Relaxed crystal structures

Sc2BeGe2 (Immm), relaxed in PBE:
{"group": "Immm", "cell": {"a": 8.243, "b": 5.494, "c": 3.799}, "sites": [["Be", "2a", 0, 0, 0], ["Sc", "4f", 0.2066, 0.5, 0], ["Ge", "4h", 0, 0.2624, 0.5]]}

Nb2GeH2 (I4/mmm), relaxed in PBE:
{"group": "I4/mmm", "cell": {"a": 3.264, "c": 10.709}, "sites": [["Ge", "2a", 0, 0, 0], ["H", "4d", 0, 0.5, 0.25], ["Nb", "4e", 0, 0, 0.3634]]}

Ti2Be2Ge (Cmmm), relaxed in r2SCAN:
{"group": "Cmmm", "cell": {"a": 3.714, "b": 11.541, "c": 2.964}, "sites": [["Ge", "2a", 0, 0, 0], ["Ti", "4j", 0, 0.3742, 0.5], ["Be", "4i", 0, 0.2032, 0]]}

ZrBe2Ge2 (I4/mmm), relaxed in PBE:
{"group": "I4/mmm", "cell": {"a": 3.736, "c": 10.484}, "sites": [["Zr", "2a", 0, 0, 0], ["Be", "4d", 0, 0.5, 0.25], ["Ge", "4e", 0, 0, 0.3796]]}

Sc2GeB2 (Cmmm), relaxed in r2SCAN:
{"group": "Cmmm", "cell": {"a": 3.161, "b": 11.328, "c": 3.674}, "sites": [["Ge", "2a", 0, 0, 0], ["Sc", "4j", 0, 0.3644, 0.5], ["B", "4i", 0, 0.2168, 0]]}

Sc2GeB2 (P-6m2), relaxed in r2SCAN:
{"group": "P-6m2", "cell": {"a": 3.178, "c": 7.854}, "sites": [["Sc", "2g", 0, 0, 0.2821], ["Ge", "1c", "1/3", "2/3", 0], ["B", "1d", "1/3", "2/3", 0.5], ["B", "1f", "2/3", "1/3", 0.5]]}

Y2GeB2 (Cmmm), relaxed in r2SCAN:
{"group": "Cmmm", "cell": {"a": 3.19, "b": 14.669, "c": 3.611}, "sites": [["Ge", "2a", 0, 0, 0], ["Y", "4j", 0, 0.3646, 0.5], ["B", "4i", 0, 0.2346, 0]]}
